Relaxed structures from a DFT study of a free-standing (111) film of 2 cation layers cut from cubic (Fm-3m) ZrO2; bare

They can include metastable forms, forms that only their symmetry keeps from distorting, and reference structures, such as a clean host or a free molecule. Many lattices were held, and may come from another functional. Learned potentials proposed many of the starting structures, and made any amorphous part.

A film (16 O and 8 Zr atoms), relaxed in r2SCAN+rVV10:
24
Lattice="7.1838 0 0 3.5919 6.2214 0 0 0 18.5" pbc="T T F"
O 5.463 1.081 6.978
O 3.667 4.193 6.979
O 1.723 0.996 7.088
O 7.111 4.108 7.088
Zr 7.152 2.058 7.777
Zr 5.357 5.169 7.776
Zr 3.612 2.088 7.861
Zr 9 5.199 7.861
O 3.682 0.055 8.508
O 1.885 3.164 8.507
O 5.304 3.062 8.639
O 10.691 6.175 8.639
O 7.257 2.116 9.862
O 5.46 5.226 9.861
O 3.489 2.017 9.992
O 8.878 5.127 9.992
Zr 8.946 3.094 10.639
Zr 7.149 6.204 10.64
Zr 0.018 0.012 10.724
Zr 5.406 3.123 10.724
O 5.448 1.073 11.412
O 3.652 4.184 11.412
O 1.71 0.986 11.522
O 7.097 4.099 11.522

A film (16 O and 8 Zr atoms), relaxed in r2SCAN+rVV10 with its symmetry held:
24
Lattice="7.1838 0 0 3.5919 6.2214 0 0 0 18.4" pbc="T T F"
O 1.796 1.037 6.994
O 5.388 1.037 6.994
O 3.592 4.148 6.994
O 7.184 4.148 6.994
Zr 3.592 2.074 7.777
Zr 7.184 2.074 7.777
Zr 5.388 5.184 7.777
Zr 8.98 5.184 7.777
O 0 0 8.522
O 3.592 0 8.522
O 1.796 3.111 8.522
O 5.388 3.111 8.522
O 3.592 2.074 9.878
O 7.184 2.074 9.878
O 5.388 5.184 9.878
O 8.98 5.184 9.878
Zr 0 0 10.623
Zr 3.592 0 10.623
Zr 1.796 3.111 10.623
Zr 5.388 3.111 10.623
O 1.796 1.037 11.406
O 5.388 1.037 11.406
O 3.592 4.148 11.406
O 7.184 4.148 11.406
